Relaxed crystal structures

CuHf6N4 (Cmcm), relaxed in r2SCAN:
{"group": "Cmcm", "cell": {"a": 3.258, "b": 10.841, "c": 16.797}, "sites": [["Cu", "4c", 0, 0.1577, 0.25], ["Hf", "4a", 0, 0, 0], ["Hf", "4c", 0, 0.8455, 0.25], ["Hf", "8f", 0, 0.2747, 0.081], ["Hf", "8f", 0, 0.4614, 0.6534], ["N", "8f", 0, 0.094, 0.6206], ["N", "8f", 0, 0.3623, 0.5388]]}

CuHf6N4 (R-3m), relaxed in r2SCAN:
{"group": "R-3m", "cell": {"a": 3.208, "c": 50.928}, "sites": [["Cu", "3a", 0, 0, 0], ["Hf", "6c", 0, 0, 0.3725], ["Hf", "6c", 0, 0, 0.0902], ["Hf", "6c", 0, 0, 0.1912], ["N", "6c", 0, 0, 0.2682], ["N", "6c", 0, 0, 0.4487]]}

Ca4HfN4 (P-1), relaxed in r2SCAN:
{"group": "P-1", "cell": {"a": 6.095, "b": 6.099, "c": 9.253, "alpha": 84.8, "beta": 70.78, "gamma": 68.45}, "sites": [["Ca", "2i", 0.0407, 0.2462, 0.4032], ["Ca", "2i", 0.2639, 0.2444, 0.9924], ["Ca", "2i", 0.3099, 0.7311, 0.8075], ["Ca", "2i", 0.4505, 0.2635, 0.5738], ["Hf", "2i", 0.1062, 0.7192, 0.2367], ["N", "2i", 0.0741, 0.4878, 0.802], ["N", "2i", 0.1848, 0.0155, 0.6159], ["N", "2i", 0.3029, 0.5141, 0.3779], ["N", "2i", 0.3061, 0.8459, 0.0477]]}

HfMoN2 (Pnma), relaxed in r2SCAN:
{"group": "Pnma", "cell": {"a": 5.481, "b": 3.025, "c": 10.459}, "sites": [["Hf", "4c", 0.0896, 0.25, 0.1521], ["Mo", "4c", 0.4297, 0.25, 0.9059], ["N", "4c", 0.1575, 0.25, 0.7564], ["N", "4c", 0.2809, 0.25, 0.5026]]}

HfMoN2 (P63/mmc), relaxed in r2SCAN:
{"group": "P6_3/mmc", "cell": {"a": 3.082, "c": 10.604}, "sites": [["Hf", "2a", 0, 0, 0], ["Mo", "2d", "1/3", "2/3", 0.75], ["N", "4f", "1/3", "2/3", 0.1231]]}

CaMoN2 (P63/mmc), relaxed in r2SCAN:
{"group": "P6_3/mmc", "cell": {"a": 3.019, "c": 11.372}, "sites": [["Ca", "2a", 0, 0, 0], ["Mo", "2d", "1/3", "2/3", 0.75], ["N", "4f", "1/3", "2/3", 0.1401]]}
